Relaxed structures: Fd-3m ZnGa2O4(111) on Imma MgB7(001)

2 cells of ZnGa2O4(111) on 1 of MgB7(001), with [1-10] along [100]; the film is strained by +2.2% and +1.2% in the plane and −1.0% along its normal. The learned potential PET-MAD placed the film on the substrate, for up to three pairs of terminations. DFT then relaxed up to 6 Å on each side of the interface, with the rest of the substrate held and the rest of the film rigid, and the same atoms of each slab alone.

The interface (112 B, 32 Ga, 16 Mg, 64 O and 16 Zn atoms), relaxed in r2SCAN+rVV10:
240
Lattice="5.9545 0 0 0 10.416 0 0 0 50.4" pbc="T T F"
Mg 4.224 2.604 7.529
B 2.976 0.795 8.132
B 2.973 4.412 8.129
B 2.128 5.84 8.299
B 3.811 5.856 8.297
B 2.132 9.782 8.296
B 3.813 9.765 8.297
Mg 0.066 7.788 8.389
B 0.018 1.772 8.76
B 0.018 3.437 8.76
B 1.458 0.854 9.043
B 1.456 4.353 9.046
B 4.506 0.82 9.063
B 4.503 4.387 9.066
B 2.967 6.96 9.37
B 2.97 8.664 9.37
B 2.972 1.749 9.656
B 2.972 3.457 9.656
B 1.463 6.008 9.882
B 4.486 6.025 9.882
B 1.463 9.613 9.879
B 4.486 9.598 9.882
B 5.952 8.891 10.448
B 5.952 6.729 10.454
B 2.047 0.68 10.785
B 3.905 0.677 10.79
B 2.049 4.525 10.787
B 3.904 4.53 10.792
Mg 0.053 2.602 10.906
B 2.976 6.04 10.931
B 2.977 9.583 10.932
Mg 1.499 7.813 11.534
Mg 4.457 7.813 11.542
B 0.001 6.072 12.123
B 0 9.551 12.12
B 0.939 0.661 12.222
B 5.013 0.662 12.22
B 0.94 4.546 12.222
B 5.014 4.545 12.22
Mg 2.977 2.604 12.447
B 2.977 6.684 12.61
B 2.977 8.94 12.61
B 1.471 6.022 13.182
B 4.483 6.022 13.182
B 1.471 9.601 13.182
B 4.483 9.601 13.182
B 0 1.733 13.345
B 0 3.475 13.345
B 0 6.941 13.741
B 0 8.683 13.741
B 1.471 0.815 13.905
B 4.483 0.815 13.905
B 1.471 4.394 13.905
B 4.484 4.394 13.905
B 2.977 1.476 14.477
B 2.977 3.732 14.477
Mg 2.977 7.812 14.64
B 0.927 5.874 14.865
B 5.027 5.874 14.865
B 0.927 9.75 14.865
B 5.027 9.75 14.865
B 0 0.861 14.97
B 0 4.347 14.97
Mg 1.489 2.604 15.566
Mg 4.466 2.604 15.566
B 2.977 0.861 16.163
B 2.977 4.347 16.163
B 2.05 5.874 16.268
B 3.904 5.874 16.268
B 2.05 9.75 16.268
B 3.904 9.75 16.268
Mg 0 7.812 16.493
B 0 1.476 16.656
B 0 3.732 16.656
B 1.506 0.815 17.228
B 4.448 0.815 17.228
B 1.506 4.394 17.228
B 4.448 4.394 17.228
B 2.977 6.941 17.391
B 2.977 8.683 17.391
B 2.977 1.733 17.788
B 2.977 3.475 17.788
B 1.506 6.022 17.951
B 4.448 6.022 17.951
B 1.506 9.601 17.951
B 4.448 9.601 17.951
B 0 6.684 18.523
B 0 8.94 18.523
Mg 0.163 2.626 18.711
B 2.055 0.663 18.895
B 3.913 0.658 18.876
B 2.034 4.554 18.924
B 3.911 4.562 18.931
B 2.977 6.068 19.035
B 2.974 9.549 18.997
Mg 1.48 7.803 19.635
Mg 4.483 7.801 19.664
Mg 3.186 2.593 20.206
B 0.005 9.587 20.177
B 0.949 0.702 20.289
B 5.044 0.698 20.251
B 5.942 6.065 20.283
B 0.931 4.54 20.385
B 5.006 4.563 20.415
B 2.973 6.67 20.743
B 2.972 8.974 20.668
B 1.477 9.656 21.236
B 4.462 9.654 21.19
B 1.456 5.997 21.307
B 0.01 1.777 21.382
B 4.454 6.027 21.417
B 0.014 3.484 21.48
B 5.942 8.711 21.772
B 4.465 0.89 21.926
B 5.934 6.95 21.893
B 1.496 0.881 22.014
B 1.508 4.354 22.095
B 4.486 4.377 22.139
B 3.005 1.771 22.299
B 3.011 3.46 22.351
Mg 2.596 7.891 22.655
B 5.055 9.842 22.768
B 5.917 0.913 22.929
B 0.872 9.81 22.864
B 0.938 5.858 22.982
B 0.043 4.297 23.155
B 5.104 5.812 23.152
Mg 1.5 2.363 23.979
Zn 4.358 2.436 24.04
O 1.821 6.488 23.984
O 0.001 3.602 24.409
O 4.565 6.083 24.635
Ga 4.287 9.852 24.574
Zn 1.344 9.132 24.73
Ga 2.768 5.359 25.113
O 2.83 3.55 25.175
O 4.294 1.115 25.582
O 1.4 1.377 25.71
O 2.968 9.248 25.802
O 5.677 9.286 25.809
Ga 5.612 5.775 26.37
Ga 1.566 3.184 26.594
O 1.364 5.102 26.56
Ga 5.837 0.672 26.707
Ga 2.856 0.627 26.787
Ga 4.335 8.572 27.053
O 4.427 5.051 27.617
O 5.697 7.334 27.62
O 0.097 2.379 27.725
O 2.738 2.314 27.851
O 3.047 7.519 27.86
O 1.351 10.336 27.868
O 4.364 10.293 27.856
Zn 4.401 3.249 28.376
Zn 1.38 8.369 28.38
Ga 4.278 6.531 28.902
Ga 1.35 1.48 29.043
Zn 4.321 10.142 29.812
Zn 1.343 4.945 29.975
O 0 0.693 30.265
O 2.696 0.697 30.264
O 1.351 3.049 30.262
O 2.977 5.901 30.265
O 5.673 5.905 30.264
O 4.329 8.257 30.262
O 4.328 3.218 30.364
O 1.351 8.426 30.364
Ga 2.836 2.349 31.396
Ga 5.814 2.347 31.394
Ga 4.328 4.952 31.395
Ga 2.837 7.555 31.394
Ga 5.814 7.557 31.396
Ga 1.35 10.16 31.395
O 1.347 1.478 32.426
O 4.325 6.686 32.426
O 4.324 1.648 32.528
O 2.982 3.999 32.525
O 5.675 4.003 32.525
O 1.347 6.856 32.528
O 0.004 9.207 32.525
O 2.698 9.21 32.525
Zn 1.351 4.957 33.151
Zn 4.328 10.165 33.151
Ga 4.327 3.216 33.773
Ga 1.349 8.424 33.773
Zn 1.349 1.474 34.394
Zn 4.326 6.682 34.394
O 2.977 2.429 35.022
O 5.673 2.433 35.02
O 4.329 4.785 35.018
O 0 7.637 35.022
O 2.696 7.641 35.02
O 1.351 9.992 35.018
O 1.351 4.954 35.12
O 4.328 10.162 35.12
Ga 4.328 1.48 36.151
Ga 2.837 4.083 36.151
Ga 5.814 4.085 36.152
Ga 1.35 6.688 36.151
Ga 2.836 9.293 36.152
Ga 5.814 9.291 36.151
O 4.325 3.214 37.182
O 1.347 8.422 37.182
O 2.982 0.527 37.282
O 5.675 0.53 37.281
O 1.347 3.384 37.284
O 0.004 5.735 37.282
O 2.698 5.739 37.281
O 4.324 8.592 37.284
Zn 1.351 1.501 37.919
Zn 4.328 6.681 37.983
Ga 4.328 10.117 38.516
Ga 1.35 5.006 38.551
Zn 4.328 3.279 39.109
Zn 1.351 8.372 39.142
O 2.708 4.146 39.739
O 5.946 4.146 39.74
O 2.948 9.414 39.741
O 5.708 9.413 39.74
O 4.327 1.382 39.759
O 1.348 6.524 39.777
O 4.327 6.732 39.917
O 1.351 1.51 40.031
Ga 2.907 0.568 40.846
Ga 5.749 0.569 40.843
Ga 1.349 3.364 40.831
Ga 2.842 5.9 41.056
Ga 5.81 5.901 41.056
Ga 4.327 8.41 41.071
O 1.349 4.933 41.887
O 4.33 10.219 41.867
O 4.327 5.114 41.973
O 2.942 7.553 42.012
O 5.71 7.554 42.015
O 2.762 2.277 42.203
O 5.897 2.278 42.207
O 1.353 10.309 42.179
Zn 4.328 3.353 42.282
Zn 1.351 8.361 42.297
Ga 1.352 1.496 42.983

The strained slab of Fd-3m ZnGa2O4(111) alone (32 Ga, 64 O and 16 Zn atoms), relaxed in r2SCAN+rVV10:
112
Lattice="5.9545 0 0 0 10.416 0 0 0 32" pbc="T T F"
Ga 4.195 10.152 6.8
Zn 4.194 3.293 7.493
Zn 1.218 8.305 7.485
O 4.195 1.345 7.591
O 2.779 9.377 7.551
O 5.609 9.376 7.552
O 2.605 4.111 7.77
O 5.783 4.11 7.771
O 1.217 6.548 7.802
O 1.217 1.446 7.9
O 4.194 6.731 7.88
Ga 1.217 3.253 8.713
Ga 2.7 5.766 8.727
Ga 5.688 5.766 8.727
Ga 2.635 0.676 8.93
Ga 5.753 0.677 8.931
Ga 4.195 8.289 8.954
O 4.194 10.143 9.739
O 1.217 4.929 9.861
O 2.595 2.246 10.032
O 5.793 2.246 10.033
O 4.194 5.138 10
O 2.833 7.503 10.033
O 5.556 7.503 10.032
O 1.217 10.275 10.01
Zn 4.194 3.286 10.639
Zn 1.217 8.378 10.669
Ga 4.194 6.65 11.233
Ga 1.217 1.539 11.264
Zn 1.216 4.971 11.801
Zn 4.193 10.154 11.867
O 2.564 0.712 12.491
O 5.823 0.708 12.493
O 1.22 3.064 12.489
O 2.846 5.916 12.493
O 5.541 5.92 12.491
O 4.197 8.272 12.489
O 4.197 3.233 12.592
O 1.219 8.441 12.592
Ga 2.705 2.364 13.623
Ga 5.683 2.362 13.622
Ga 4.196 4.967 13.623
Ga 2.705 7.57 13.622
Ga 5.682 7.572 13.623
Ga 1.219 10.175 13.623
O 1.216 1.494 14.653
O 4.193 6.702 14.653
O 4.192 1.663 14.755
O 2.85 4.014 14.753
O 5.543 4.018 14.752
O 1.215 6.871 14.755
O 2.566 9.226 14.752
O 5.827 9.222 14.753
Zn 1.219 4.972 15.378
Zn 4.196 10.18 15.378
Ga 4.195 3.231 16.001
Ga 1.218 8.439 16.001
Zn 1.217 1.489 16.621
Zn 4.194 6.697 16.621
O 2.846 2.444 17.249
O 5.541 2.448 17.247
O 4.197 4.8 17.245
O 2.564 7.656 17.247
O 5.823 7.652 17.249
O 1.22 10.008 17.245
O 1.219 4.969 17.348
O 4.197 10.177 17.348
Ga 4.196 1.495 18.379
Ga 2.705 4.098 18.378
Ga 5.682 4.1 18.379
Ga 1.219 6.703 18.379
Ga 2.705 9.308 18.379
Ga 5.683 9.306 18.378
O 4.193 3.229 19.409
O 1.216 8.438 19.409
O 2.85 0.542 19.509
O 5.543 0.546 19.508
O 1.215 3.399 19.512
O 2.566 5.754 19.508
O 5.827 5.75 19.509
O 4.192 8.607 19.512
Zn 1.22 1.516 20.146
Zn 4.196 6.697 20.211
Ga 4.196 10.132 20.744
Ga 1.219 5.021 20.779
Zn 4.196 3.294 21.336
Zn 1.22 8.387 21.369
O 4.196 1.397 21.986
O 2.576 4.161 21.966
O 5.814 4.161 21.967
O 1.216 6.539 22.005
O 2.816 9.429 21.969
O 5.577 9.428 21.967
O 4.195 6.748 22.144
O 1.219 1.525 22.259
Ga 2.775 0.584 23.074
Ga 5.617 0.584 23.071
Ga 1.217 3.379 23.058
Ga 2.711 5.915 23.283
Ga 5.678 5.916 23.284
Ga 4.195 8.425 23.299
O 1.217 4.948 24.115
O 4.199 10.234 24.095
O 4.195 5.129 24.2
O 2.811 7.568 24.239
O 5.578 7.569 24.242
O 2.63 2.292 24.43
O 5.766 2.293 24.435
O 1.221 10.324 24.406
Zn 4.197 3.368 24.51
Zn 1.219 8.376 24.525
Ga 1.22 1.511 25.21
